Relaxed point defects in PbAsO2Cl (P212121)

Each is one defect in a periodic cell, named by the atoms that it adds and removes. Nearby atoms may have rearranged, and its site needn't be the most stable one. Unless it was free, the lattice is the bulk crystal's, which may come from another functional.

One interstitial Cl atom (As16Cl17O32Pb16, charge +1), loosely relaxed in r2SCAN:
81
Lattice="7.0074 9.985 0 7.0074 -9.985 0 7.0074 0 -11.4489" pbc="T T T"
Pb 13.437 -5.077 -11.356
Pb 13.624 5.169 -11.392
Cl 14.651 7.689 -11.164
As 13.468 -8.859 -11.01
Cl 13.985 -0.203 -11.001
As 13.005 1.635 -10.9
O 9.083 2.477 -10.768
O 16.399 2.56 -10.641
O 18.952 0.629 -10.338
O 11.485 1.31 -10.321
O 13.775 2.652 -9.767
O 13.716 -7.628 -9.665
O 15.282 4.81 -9.662
O 15.097 -5.331 -9.594
As 8.362 2.981 -9.162
As 15.537 3.165 -9.183
Pb 16.439 -3.486 -8.954
Pb 9.501 -3.31 -8.894
Cl 11.567 -5.273 -8.648
Cl 11.553 4.653 -8.648
Cl 16.473 -0.298 -8.486
Cl 9.332 -0.205 -8.517
Pb 11.653 -8.428 -8.148
As 12.67 -1.956 -8.046
As 12.64 7.985 -8.003
Pb 11.434 1.636 -7.822
O 12.872 -0.273 -7.607
O 5.879 -0.336 -7.526
O 7.26 -2.606 -7.392
O 14.27 -2.514 -7.332
O 9.111 -4.332 -6.788
O 9.102 5.699 -6.758
O 11.621 -2.48 -6.645
O 11.689 7.461 -6.521
As 7.584 -3.866 -6.094
As 14.578 -3.831 -6.073
Cl 6.574 2.603 -6.071
Cl 13.568 2.61 -6.119
Pb 14.586 -0.052 -5.926
Pb 7.539 -0.043 -5.808
Pb 11.058 -5.075 -5.62
Pb 11.067 4.994 -5.564
As 11.076 -1.246 -5.388
Cl 10.066 -7.714 -5.308
Cl 10.078 2.268 -5.273
As 11.071 8.737 -5.342
O 8.17 -2.595 -4.9
O 8.148 7.39 -4.838
O 12.623 -0.791 -4.737
O 5.575 -0.759 -4.633
O 10.786 -2.535 -4.12
O 10.754 7.466 -4.044
O 9.391 -4.786 -3.921
O 9.388 5.192 -3.893
As 9.161 -3.113 -3.447
As 9.142 6.854 -3.397
Pb 8.079 -6.646 -3.326
Pb 8.136 3.288 -3.236
Cl 5.862 -4.809 -2.938
Cl 5.937 5.146 -2.932
Cl 8.144 0.132 -2.833
Cl 15.159 0.172 -2.791
Pb 12.964 -1.673 -2.575
Pb 5.902 -1.666 -2.461
As 4.789 1.88 -2.403
As 11.955 1.898 -2.28
O 11.72 0.213 -1.861
O 4.584 0.265 -1.821
O 3.246 2.514 -1.699
O 10.311 2.48 -1.676
O 8.359 -5.754 -1.169
O 8.492 4.274 -1.11
O 5.964 2.46 -0.95
O 5.863 -7.601 -0.765
As 9.832 -6.225 -0.391
As 10.017 3.791 -0.426
Cl 11.25 -2.71 -0.316
Cl 4.136 -2.527 -0.19
Pb 2.767 -0.038 -0.195
Pb 10.133 -0.138 -0.131
Cl 7.917 -2.804 -0.013

One interstitial Cl atom (As16Cl17O32Pb16, charge -1), loosely relaxed in r2SCAN:
81
Lattice="7.0074 9.985 0 7.0074 -9.985 0 7.0074 0 -11.4489" pbc="T T T"
Pb 13.481 -4.964 -11.395
Pb 16.992 -0.038 -11.433
As 13.38 1.388 -11.3
As 13.47 -8.841 -11.091
Cl 14.467 -2.373 -11.15
Cl 14.54 7.753 -11.027
O 9.231 2.511 -10.775
O 11.808 1.08 -10.611
O 16.451 2.605 -10.63
O 18.968 0.683 -10.372
O 13.757 2.897 -10.294
O 15.251 4.88 -9.796
O 13.783 -7.629 -9.737
O 15.094 -5.315 -9.675
As 15.296 3.18 -9.322
As 8.408 3.014 -9.217
Pb 16.416 -3.432 -9.071
Pb 9.415 -3.287 -8.99
Cl 14.279 0.384 -8.83
Cl 11.688 -5.174 -8.696
Cl 11.625 4.791 -8.712
Cl 9.424 -0.113 -8.61
Cl 17.069 -0.648 -8.391
Pb 11.77 -8.393 -8.166
Pb 11.751 1.578 -8.249
As 12.728 8.046 -8.026
As 12.47 -2.008 -7.8
O 6.063 -0.282 -7.542
O 7.371 -2.574 -7.426
O 14.159 -2.428 -7.234
O 12.294 -0.421 -7.03
O 9.119 -4.387 -6.857
O 9.132 5.828 -6.824
O 11.871 7.496 -6.486
O 11.578 -2.688 -6.357
As 7.628 -3.852 -6.137
As 14.629 -3.773 -6.051
Cl 6.582 2.599 -6.066
Cl 13.454 2.65 -5.971
Pb 7.668 -0.042 -5.819
Pb 14.444 -0.025 -5.811
Pb 11.031 -5.122 -5.665
Pb 11.084 4.972 -5.66
Cl 9.926 -7.783 -5.501
Cl 10.048 2.34 -5.438
As 4.185 -1.222 -5.348
As 11.079 -1.247 -5.264
O 8.261 -2.602 -4.942
O 8.231 7.456 -4.847
O 5.697 -0.729 -4.634
O 12.599 -0.848 -4.501
O 10.836 7.508 -4.036
O 9.403 -4.809 -3.943
O 10.731 -2.484 -3.861
O 9.438 5.241 -3.936
As 9.116 -3.153 -3.405
As 9.213 6.9 -3.409
Pb 8.097 -6.666 -3.323
Pb 8.17 3.328 -3.294
Cl 5.996 5.216 -3.095
Cl 5.88 -4.805 -2.995
Cl 8.191 0.165 -2.766
Cl 15.063 0.179 -2.801
As 4.773 1.933 -2.531
Pb 12.829 -1.714 -2.375
Pb 5.922 -1.607 -2.449
As 11.903 1.865 -2.286
O 4.595 0.281 -1.957
O 3.175 2.532 -1.796
O 11.599 0.227 -1.745
O 10.298 2.546 -1.709
O 8.407 -5.665 -1.157
O 5.836 2.554 -1.207
O 8.463 4.274 -1.139
O 5.852 -7.559 -0.817
As 9.909 -6.207 -0.47
As 9.996 3.838 -0.434
Cl 10.932 -2.669 -0.279
Cl 4.011 -2.617 -0.332
Pb 2.94 0.051 -0.213
Pb 6.511 5.08 -0.016

One interstitial Pb atom (As16Cl16O32Pb17, charge +4), relaxed in r2SCAN:
81
Lattice="7.0074 9.985 0 7.0074 -9.985 0 7.0074 0 -11.4489" pbc="T T T"
Pb 13.355 -4.973 -11.382
Pb 13.473 4.825 -11.419
Cl 14.505 -2.386 -11.209
As 13.523 -8.78 -11.088
Cl 14.213 7.761 -11.061
As 13.403 1.199 -10.977
O 9.262 2.466 -10.709
O 16.348 2.53 -10.626
Pb 18.633 -1.7 -10.391
O 19.052 0.592 -10.333
O 11.869 0.775 -10.279
O 15.096 -5.293 -9.775
O 13.76 2.516 -9.756
O 13.755 -7.565 -9.738
O 15.172 4.742 -9.687
As 8.381 3.058 -9.198
As 15.399 3.099 -9.145
Pb 9.401 -3.369 -8.961
Pb 16.153 -3.42 -8.927
Cl 11.623 -5.139 -8.752
Cl 11.575 4.965 -8.779
Cl 16.493 -0.219 -8.508
Cl 9.437 -0.093 -8.443
Pb 11.697 -8.318 -8.212
As 12.626 -1.838 -8.084
Pb 11.586 1.672 -8.13
As 12.648 8.07 -7.725
O 12.89 -0.182 -7.547
O 14.217 -2.476 -7.377
O 5.868 -0.227 -7.372
O 7.271 -2.529 -7.338
O 9.126 -4.275 -6.817
O 8.974 5.668 -6.79
O 11.574 -2.404 -6.688
O 11.717 7.543 -6.294
As 7.602 -3.85 -6.088
As 14.504 -3.746 -6.059
Cl 6.478 2.701 -6.057
Pb 14.545 -0.052 -5.859
Pb 11.124 -4.89 -5.665
Pb 7.529 0.121 -5.723
Pb 10.982 4.967 -5.664
Cl 13.722 2.778 -5.515
As 11 -1.195 -5.429
Cl 10.075 2.31 -5.385
As 4.061 -1.092 -5.183
Cl 10.049 -7.558 -4.983
O 8.135 -2.56 -4.908
O 15.203 -2.496 -4.9
O 12.553 -0.781 -4.748
O 5.571 -0.61 -4.491
O 10.72 -2.537 -4.169
O 9.334 -4.768 -3.954
O 9.448 5.306 -3.884
O 10.711 7.663 -3.864
Pb 8.237 -6.599 -3.369
As 9.085 -3.06 -3.447
Pb 8.148 3.398 -3.364
As 9.095 6.941 -3.375
Cl 6.02 5.19 -3.091
Cl 6.067 -5.027 -3.024
Cl 14.848 0.808 -2.78
Cl 8.015 0.239 -2.71
Pb 12.797 -1.723 -2.64
Pb 5.788 -1.718 -2.378
As 4.958 1.849 -2.271
As 11.856 1.812 -2.26
O 11.542 0.146 -1.784
O 4.662 0.221 -1.694
O 3.325 2.523 -1.742
O 10.194 2.39 -1.611
O 8.36 -5.932 -1.29
Cl 10.87 -3.222 -1.132
O 8.406 4.213 -1.124
O 5.839 2.434 -0.759
O 12.729 2.404 -0.742
Pb 9.516 0.309 -0.408
As 2.883 3.708 -0.447
As 9.927 3.782 -0.414
Cl 3.885 -2.743 -0.331
Pb 2.98 -0.032 -0.014

One interstitial Pb atom (As16Cl16O32Pb17, charge +2), relaxed in r2SCAN:
81
Lattice="7.0074 9.985 0 7.0074 -9.985 0 7.0074 0 -11.4489" pbc="T T T"
Pb 13.509 -4.965 -11.361
Pb 13.486 4.799 -11.423
Cl 14.567 -2.332 -11.153
As 13.609 -8.76 -11.058
Cl 14.262 7.734 -11.055
As 13.414 1.185 -11.048
O 16.391 2.527 -10.666
O 9.347 2.535 -10.584
Pb 18.694 -1.663 -10.405
O 19.107 0.635 -10.371
O 11.892 0.763 -10.346
O 13.786 2.509 -9.825
O 13.799 -7.522 -9.731
O 15.202 4.719 -9.69
O 15.115 -5.255 -9.595
As 15.422 3.067 -9.17
As 8.414 3.071 -9.103
Pb 9.427 -3.393 -8.925
Pb 16.237 -3.404 -8.855
Cl 11.587 -5.216 -8.704
Cl 11.645 4.949 -8.733
Cl 16.539 -0.198 -8.556
Cl 9.373 -0.162 -8.458
Pb 11.614 1.671 -8.157
Pb 11.724 -8.295 -8.131
As 12.678 -1.88 -8.09
As 12.657 8.021 -7.707
O 12.93 -0.211 -7.622
O 14.278 -2.505 -7.373
O 5.901 -0.276 -7.36
O 7.265 -2.617 -7.335
O 9.146 -4.304 -6.796
O 11.637 -2.402 -6.679
O 9.059 5.697 -6.733
O 11.727 7.514 -6.27
Cl 6.617 2.702 -6.127
Cl 13.583 2.69 -6.146
As 7.649 -3.869 -6.022
As 14.559 -3.751 -6.032
Pb 14.584 0.088 -5.899
Pb 7.589 0.063 -5.741
Pb 11.095 -5.001 -5.606
Pb 11.075 4.948 -5.574
As 11.061 -1.158 -5.457
Cl 10.106 -7.63 -5.439
Cl 10.114 2.301 -5.338
As 4.082 -1.099 -5.163
O 8.206 -2.515 -4.936
O 15.204 -2.502 -4.854
O 12.605 -0.692 -4.786
O 5.607 -0.64 -4.49
O 10.789 -2.43 -4.158
O 9.395 -4.688 -3.924
O 9.456 5.299 -3.874
O 10.73 7.661 -3.841
As 9.17 -3.01 -3.451
Pb 8.162 3.399 -3.365
Pb 8.169 -6.604 -3.272
As 9.114 6.939 -3.349
Cl 6.004 5.127 -3.04
Cl 5.871 -4.836 -2.946
Cl 15.079 0.255 -2.816
Pb 12.918 -1.666 -2.71
Cl 8.064 0.272 -2.728
Pb 5.805 -1.73 -2.356
As 11.97 1.847 -2.279
As 4.865 1.878 -2.293
O 11.634 0.186 -1.828
O 4.634 0.235 -1.74
O 3.257 2.499 -1.654
O 10.312 2.425 -1.623
O 8.418 -5.756 -1.061
Cl 10.89 -3.18 -1.085
O 8.453 4.207 -1.132
O 5.888 -7.577 -0.794
O 5.861 2.433 -0.832
Pb 9.608 0.335 -0.449
As 2.939 3.776 -0.359
As 9.98 3.804 -0.416
Cl 3.89 -2.677 -0.319
Pb 2.946 0.013 -0.072

One interstitial Pb atom (As16Cl16O32Pb17, charge +3, atomic moments summing to 0.9 μB), loosely relaxed in r2SCAN:
81
Lattice="7.0074 9.985 0 7.0074 -9.985 0 7.0074 0 -11.4489" pbc="T T T"
Pb 13.469 -4.979 -11.388
Pb 13.492 4.747 -11.369
As 13.615 -8.806 -11.123
Cl 14.423 -2.324 -11.096
As 13.427 1.171 -11.058
Cl 14.352 7.702 -11.092
O 9.341 2.535 -10.609
O 16.43 2.52 -10.65
O 19.122 0.5 -10.446
Pb 18.893 -1.747 -10.258
O 11.905 0.759 -10.347
O 13.804 2.512 -9.848
O 13.786 -7.626 -9.746
O 15.23 4.702 -9.666
O 15.058 -5.301 -9.611
As 15.442 3.042 -9.168
As 8.39 3.034 -9.127
Pb 9.473 -3.416 -8.942
Pb 16.173 -3.418 -8.901
Cl 11.622 -5.234 -8.691
Cl 11.71 5.074 -8.711
Cl 16.667 -0.316 -8.623
Cl 9.399 -0.184 -8.431
Pb 11.611 1.66 -8.173
Pb 11.741 -8.249 -8.15
As 12.649 -1.884 -8.091
O 12.917 -0.213 -7.627
As 12.706 8.06 -7.611
O 14.258 -2.518 -7.402
O 5.957 -0.248 -7.353
O 7.274 -2.641 -7.328
O 9.178 -4.291 -6.789
O 9.046 5.703 -6.753
O 11.645 -2.406 -6.652
O 11.697 7.541 -6.278
Cl 6.593 2.695 -6.152
Cl 13.556 2.682 -6.125
As 7.683 -3.911 -6.006
As 14.552 -3.744 -6.043
Pb 14.579 0.092 -5.923
Pb 7.649 0.124 -5.684
Pb 11.145 -5.014 -5.607
Pb 11.024 4.928 -5.576
Cl 10.107 -7.625 -5.526
As 11.072 -1.157 -5.447
Cl 10.063 2.296 -5.308
As 4.06 -1.06 -5.124
O 8.208 -2.528 -4.916
O 15.199 -2.483 -4.878
O 12.618 -0.681 -4.784
O 5.605 -0.636 -4.492
O 10.799 -2.421 -4.131
O 9.417 -4.705 -3.944
O 9.409 5.311 -3.873
O 10.72 7.66 -3.85
As 9.196 -3.034 -3.468
As 9.089 6.96 -3.361
Pb 8.163 -6.62 -3.293
Pb 8.106 3.433 -3.317
Cl 5.892 -4.832 -2.979
Cl 15.098 0.25 -2.852
Cl 5.899 5.17 -2.94
Pb 12.938 -1.595 -2.706
Cl 8.07 0.25 -2.729
Pb 5.809 -1.742 -2.347
As 4.866 1.875 -2.296
As 11.946 1.905 -2.31
O 11.619 0.233 -1.908
O 4.634 0.23 -1.747
O 3.256 2.497 -1.661
O 10.298 2.456 -1.642
O 8.408 -5.749 -1.089
O 8.434 4.2 -1.1
Cl 10.653 -2.784 -0.901
O 5.851 -7.588 -0.78
O 5.864 2.424 -0.837
Pb 9.669 0.298 -0.458
Cl 3.853 -2.701 -0.363
As 2.924 3.778 -0.384
As 9.978 3.807 -0.406
Pb 2.97 0.003 -0.073

One interstitial Pb atom (As16Cl16O32Pb17, charge +1, atomic moments summing to 0.6 μB), relaxed in r2SCAN:
81
Lattice="7.0074 9.985 0 7.0074 -9.985 0 7.0074 0 -11.4489" pbc="T T T"
Pb 13.49 4.879 -11.399
Pb 13.554 -4.953 -11.342
Cl 14.706 -2.344 -11.195
As 13.408 1.197 -11.067
As 13.592 -8.777 -11.007
Cl 14.112 7.756 -11.047
Pb 18.28 -1.584 -10.585
O 9.303 2.483 -10.574
O 16.522 2.667 -10.572
O 11.859 0.845 -10.373
O 19.107 0.645 -10.31
O 13.832 2.514 -9.864
O 13.8 -7.538 -9.669
O 15.148 -5.28 -9.57
O 15.148 4.783 -9.627
As 15.437 3.125 -9.151
As 8.416 3.039 -9.07
Pb 9.394 -3.348 -8.91
Pb 16.29 -3.468 -8.76
Cl 11.59 -5.149 -8.684
Cl 11.587 4.807 -8.65
Cl 16.389 -0.128 -8.606
Cl 9.396 -0.172 -8.497
Pb 11.676 -8.32 -8.185
As 12.696 -1.909 -8.067
Pb 11.622 1.662 -8.148
As 12.642 7.973 -7.851
O 12.94 -0.234 -7.62
O 5.807 -0.311 -7.469
O 7.286 -2.529 -7.261
O 14.284 -2.523 -7.324
O 9.149 -4.272 -6.774
O 11.639 -2.414 -6.664
O 9.034 5.625 -6.668
O 11.629 7.489 -6.418
Cl 6.59 2.655 -6.108
Cl 13.593 2.664 -6.113
As 7.64 -3.836 -6.012
As 14.532 -3.788 -5.992
Pb 7.548 -0.002 -5.867
Pb 14.587 0.067 -5.897
Pb 11.093 -5.018 -5.603
Pb 11.094 4.943 -5.543
Cl 10.082 -7.637 -5.378
As 11.067 -1.17 -5.437
Cl 10.111 2.306 -5.355
As 4.058 -1.16 -5.259
O 8.204 -2.543 -4.868
O 12.612 -0.698 -4.775
O 8.186 7.434 -4.821
O 5.603 -0.724 -4.605
O 10.804 -2.441 -4.138
O 9.427 -4.714 -3.896
O 10.742 7.611 -3.909
O 9.492 5.265 -3.824
As 9.202 -3.04 -3.406
Pb 8.215 3.365 -3.291
As 9.139 6.913 -3.335
Pb 8.196 -6.616 -3.243
Cl 6.124 5.146 -3.096
Cl 5.935 -4.791 -2.916
Cl 8.1 0.17 -2.934
Cl 15.11 0.24 -2.808
Pb 12.896 -1.601 -2.644
Pb 5.827 -1.703 -2.438
As 4.872 1.896 -2.317
As 12.009 1.942 -2.254
O 11.623 0.283 -1.857
O 4.644 0.243 -1.793
O 3.271 2.494 -1.631
O 10.367 2.576 -1.645
Cl 11.009 -3.428 -1.121
O 8.476 4.266 -1.075
O 8.448 -5.762 -1.03
O 5.911 2.432 -0.889
O 5.901 -7.548 -0.731
Pb 9.458 0.442 -0.516
As 10.031 3.91 -0.391
Cl 3.955 -2.64 -0.29
As 2.949 3.741 -0.304
Pb 2.944 0.013 -0.108

One interstitial As atom (As17Cl16O32Pb16, charge +5), loosely relaxed in r2SCAN:
81
Lattice="7.0074 9.985 0 7.0074 -9.985 0 7.0074 0 -11.4489" pbc="T T T"
Pb 13.4 -4.897 -11.43
Pb 13.487 4.949 -11.325
As 13.583 -8.664 -11.072
Cl 14.382 -2.243 -11.018
As 13.402 1.288 -10.989
O 9.156 2.566 -10.707
O 16.381 2.556 -10.704
Cl 14.092 7.954 -10.712
O 19.046 0.639 -10.311
O 11.886 0.924 -10.151
O 13.702 -7.505 -9.712
O 15.028 -5.211 -9.673
As 18.786 -1.01 -9.732
O 13.873 2.459 -9.694
O 15.204 4.746 -9.609
As 8.351 3.127 -9.152
As 15.522 3.072 -9.172
Pb 16.214 -3.361 -9.083
Pb 9.439 -3.375 -8.937
Cl 16.632 -0.222 -8.76
Cl 11.319 4.061 -8.703
Cl 11.685 -5.148 -8.642
Cl 9.646 -0.069 -8.437
Pb 11.751 1.555 -8.053
O 12.598 9.044 -8.106
As 12.649 -1.907 -8.001
Pb 11.643 -7.846 -7.94
As 12.713 7.24 -7.789
O 14.313 -2.496 -7.487
O 12.948 -0.211 -7.507
O 7.361 -2.623 -7.154
O 9.135 5.768 -6.842
O 9.385 -4.166 -6.719
O 11.84 -2.423 -6.454
Cl 13.51 2.614 -6.456
O 11.786 7.222 -6.264
As 14.624 -3.754 -6.14
Cl 6.615 2.579 -6.145
As 7.885 -3.925 -5.89
Cl 10.173 2.058 -5.922
Pb 7.613 -0.215 -5.777
Pb 14.606 -0.029 -5.652
Cl 10.057 -7.533 -5.563
Pb 10.98 4.898 -5.581
Pb 11.244 -4.886 -5.445
As 11.099 8.721 -5.368
As 11.143 -1.184 -5.282
O 15.205 -2.463 -4.952
O 8.285 -2.503 -4.811
O 5.582 -0.712 -4.693
O 12.636 -0.638 -4.568
O 10.862 -2.45 -3.974
O 9.431 -4.671 -3.877
O 9.362 5.331 -3.93
O 10.689 7.702 -3.901
As 9.066 6.992 -3.412
Pb 8.131 -6.538 -3.266
As 9.225 -3.013 -3.307
Pb 8.077 3.496 -3.263
Cl 5.864 -4.754 -2.997
Cl 8.092 0.248 -2.978
Cl 5.95 5.217 -2.845
Cl 15.126 0.285 -2.706
Pb 5.698 -1.665 -2.403
Pb 12.869 -1.615 -2.396
As 11.884 1.938 -2.268
As 4.873 2.007 -2.198
O 11.559 0.284 -1.813
O 10.23 2.542 -1.728
O 3.234 2.618 -1.673
O 4.669 0.36 -1.628
O 8.34 -5.665 -1.14
O 8.376 4.275 -1.099
O 5.725 -7.512 -0.706
Cl 10.747 -2.623 -0.665
O 5.784 2.586 -0.679
Pb 9.553 0.067 -0.587
As 9.841 -6.127 -0.371
Cl 3.788 -2.617 -0.386
As 9.938 3.83 -0.436
Pb 2.885 0.055 -0.098

One interstitial As atom (As17Cl16O32Pb16, charge +3), loosely relaxed in r2SCAN:
81
Lattice="7.0074 9.985 0 7.0074 -9.985 0 7.0074 0 -11.4489" pbc="T T T"
Pb 12.901 -5.187 -11.445
Pb 13.615 5.122 -11.365
As 10.814 2.948 -11.348
As 16.066 -4.502 -11.246
Cl 14.666 7.682 -11.168
As 13.452 -8.846 -11.101
Cl 14.716 -2.583 -11.094
As 13.392 1.27 -11.095
O 11.622 1.429 -10.659
O 9.233 2.443 -10.702
O 16.459 2.573 -10.592
O 18.918 0.757 -10.411
O 13.809 2.689 -10.084
O 13.759 -7.523 -9.829
O 15.088 -5.228 -9.805
O 15.246 4.815 -9.652
As 8.339 3.062 -9.223
As 15.395 3.131 -9.215
Pb 9.491 -3.327 -8.836
Cl 11.626 -5.212 -8.692
Cl 9.43 -0.126 -8.563
Cl 11.441 4.678 -8.648
Cl 16.331 -0.1 -8.469
Pb 16.662 -3.027 -8.431
Pb 11.644 -8.349 -8.197
As 12.76 8.083 -8.104
As 12.746 -1.893 -8.015
Pb 11.556 1.688 -7.843
O 5.96 -0.235 -7.658
O 12.935 -0.202 -7.598
O 7.267 -2.468 -7.258
O 14.327 -2.426 -7.188
O 11.502 7.589 -6.804
O 9.096 -4.269 -6.722
O 11.642 -2.421 -6.672
O 9.079 5.755 -6.608
Cl 6.536 2.606 -6.101
As 7.561 -3.833 -6.039
As 14.516 -3.803 -5.967
Cl 13.556 2.64 -5.996
Pb 7.589 -0.018 -5.908
Pb 14.57 0.042 -5.831
Pb 11.056 -5.096 -5.559
Pb 11.073 4.887 -5.48
As 11.054 -1.232 -5.394
Cl 10.063 2.233 -5.433
As 11.032 8.715 -5.382
Cl 9.997 -7.688 -5.261
O 8.118 -2.636 -4.759
O 5.606 -0.899 -4.781
O 12.584 -0.74 -4.727
O 8.058 7.335 -4.656
O 10.807 -2.57 -4.157
O 10.782 7.325 -4.207
O 9.435 -4.806 -3.838
O 9.39 5.111 -3.835
As 9.227 -3.122 -3.389
As 9.218 6.781 -3.354
Pb 8.039 3.24 -3.24
Pb 8.289 -6.639 -3.027
Cl 5.743 -5.019 -2.936
Cl 5.871 5.035 -2.945
Cl 8.12 0.053 -2.802
Pb 6.016 -1.823 -2.663
Cl 15.227 0.116 -2.744
Pb 12.978 -1.727 -2.614
As 4.935 1.588 -2.464
As 11.916 1.851 -2.366
O 4.683 -0.032 -1.888
O 11.745 0.195 -1.854
O 10.284 2.373 -1.642
O 3.461 2.283 -1.545
O 6.14 2.21 -1.166
O 8.446 4.197 -1.103
O 8.202 -5.264 -1.045
O 5.921 -7.582 -0.902
As 9.977 3.723 -0.45
Cl 11.225 -2.532 -0.404
Pb 2.778 -0.349 -0.339
Cl 4.174 -2.747 -0.244
Pb 10.057 -0.011 -0.201

One interstitial As atom (As17Cl16O32Pb16, charge +2, atomic moments summing to 0.7 μB), loosely relaxed in r2SCAN:
81
Lattice="7.0074 9.985 0 7.0074 -9.985 0 7.0074 0 -11.4489" pbc="T T T"
Pb 13.072 -4.892 -11.411
Pb 13.644 5.066 -11.373
As 16.338 -4.788 -11.284
As 10.87 2.961 -11.229
As 13.464 -8.849 -11.096
As 13.464 1.177 -11.093
Cl 14.6 7.657 -11.119
Cl 14.413 -2.4 -10.93
O 11.736 1.191 -10.629
O 16.464 2.555 -10.607
O 9.369 2.28 -10.507
O 18.924 0.752 -10.411
O 13.824 2.594 -10.017
O 13.806 -7.612 -9.758
O 15.237 -5.349 -9.845
O 15.233 4.768 -9.649
As 15.41 3.081 -9.208
As 8.373 2.976 -9.137
Pb 9.455 -3.357 -8.858
Cl 11.689 -5.176 -8.673
Cl 11.464 4.758 -8.683
Pb 16.429 -3.012 -8.644
Cl 9.461 -0.23 -8.496
Cl 16.338 -0.102 -8.481
Pb 11.663 -8.345 -8.204
As 12.684 8.05 -8.088
As 12.635 -1.892 -8.025
Pb 11.582 1.674 -7.943
O 5.91 -0.266 -7.633
O 12.911 -0.214 -7.592
O 7.227 -2.516 -7.292
O 14.249 -2.482 -7.311
O 11.49 7.572 -6.76
O 9.081 -4.287 -6.738
O 9.017 5.727 -6.735
O 11.632 -2.411 -6.597
Cl 13.54 2.647 -6.075
As 7.551 -3.838 -6.042
As 14.484 -3.818 -6.044
Cl 6.51 2.587 -6.05
Pb 7.569 -0.046 -5.906
Pb 14.544 0.058 -5.829
Pb 11.039 -5.088 -5.554
Pb 11.014 4.94 -5.596
Cl 10.052 2.27 -5.486
As 11.035 8.734 -5.384
Cl 9.97 -7.648 -5.284
As 11.043 -1.199 -5.348
O 8.136 -2.611 -4.804
O 15.063 -2.617 -4.788
O 5.609 -0.905 -4.757
O 12.576 -0.697 -4.692
O 10.739 7.366 -4.194
O 10.792 -2.516 -4.091
O 9.343 5.148 -3.916
O 9.432 -4.767 -3.831
As 9.193 -3.085 -3.382
As 9.149 6.814 -3.424
Pb 8.09 3.249 -3.238
Pb 8.255 -6.577 -2.992
Cl 5.778 -4.962 -2.96
Cl 5.911 5.052 -2.954
Cl 8.149 0.062 -2.831
Cl 15.243 0.149 -2.74
Pb 5.995 -1.789 -2.611
Pb 12.985 -1.693 -2.582
As 4.933 1.653 -2.408
As 11.981 1.889 -2.325
O 4.657 0.011 -1.892
O 11.779 0.224 -1.829
O 10.338 2.41 -1.637
O 3.483 2.36 -1.448
O 8.222 -5.186 -1.085
O 6.175 2.18 -1.142
O 8.496 4.212 -1.102
O 5.965 -7.554 -0.863
Cl 11.168 -2.556 -0.476
Cl 3.993 -2.81 -0.404
As 10.027 3.744 -0.42
Pb 2.834 -0.298 -0.295
Pb 10.048 0.011 -0.213

O in place of one Cl atom (As16Cl15O33Pb16, charge -1), loosely relaxed in r2SCAN:
80
Lattice="7.0074 9.985 0 7.0074 -9.985 0 7.0074 0 -11.4489" pbc="T T T"
Pb 13.486 4.996 -11.373
Pb 13.459 -4.863 -11.34
Cl 14.573 7.629 -11.191
As 13.476 -8.803 -11.067
As 13.446 1.25 -11.135
Cl 14.573 -2.325 -10.974
O 16.463 2.536 -10.555
O 9.317 2.565 -10.647
O 11.961 0.734 -10.395
O 18.966 0.675 -10.362
O 13.762 -7.545 -9.762
O 13.822 2.444 -9.801
O 15.129 -5.247 -9.6
O 15.171 4.728 -9.643
As 8.382 3.065 -9.155
As 15.432 3.072 -9.145
Pb 9.386 -3.337 -8.988
Pb 16.441 -3.38 -8.902
Cl 11.6 -5.169 -8.665
Cl 11.613 4.728 -8.691
Cl 9.481 -0.212 -8.568
Cl 16.433 -0.198 -8.526
Pb 11.672 -8.359 -8.162
Pb 11.659 1.605 -8.211
As 12.673 8.112 -8.052
As 12.665 -1.95 -8.028
O 12.922 -0.282 -7.556
O 5.861 -0.232 -7.518
O 14.27 -2.558 -7.371
O 7.27 -2.528 -7.41
O 9.102 -4.241 -6.769
O 9.09 5.703 -6.738
O 11.643 7.511 -6.659
O 11.685 -2.465 -6.557
As 14.541 -3.859 -6.083
As 7.57 -3.761 -6.099
Cl 13.547 2.603 -6.064
Cl 6.545 2.73 -6.091
Pb 14.577 -0.02 -5.819
Pb 11.041 -5.021 -5.602
Pb 7.59 0.129 -5.567
Pb 11.019 4.977 -5.523
As 11.088 -1.195 -5.375
As 11.04 8.69 -5.384
Cl 10.038 -7.646 -5.349
Cl 10.049 2.228 -5.29
O 8.173 -2.508 -4.872
O 15.053 -2.644 -4.811
O 5.547 -0.834 -4.69
O 12.606 -0.718 -4.671
O 10.71 7.304 -4.249
O 10.765 -2.45 -4.066
O 9.373 -4.714 -3.878
O 9.352 5.122 -3.881
As 9.145 -3.043 -3.425
As 9.146 6.782 -3.438
O 7.525 0.587 -3.303
Pb 8.028 2.943 -3.276
Pb 8.087 -6.591 -3.229
Cl 5.928 -4.756 -2.928
Cl 5.847 5.188 -2.922
Cl 15.102 0.201 -2.795
Pb 6.311 -1.107 -2.558
Pb 12.934 -1.699 -2.514
As 11.887 1.881 -2.284
As 4.833 2.061 -2.319
O 4.631 0.382 -1.871
O 11.668 0.204 -1.832
O 3.203 2.622 -1.691
O 10.239 2.405 -1.641
O 8.37 -5.658 -1.064
O 8.334 4.067 -1.041
O 5.828 -7.561 -0.811
O 5.767 2.55 -0.801
As 9.897 -6.127 -0.369
As 9.909 3.755 -0.418
Cl 11.04 -2.633 -0.315
Cl 4.085 -2.603 -0.217
Pb 3.028 -0.076 -0.136
Pb 10.065 -0.028 -0.047
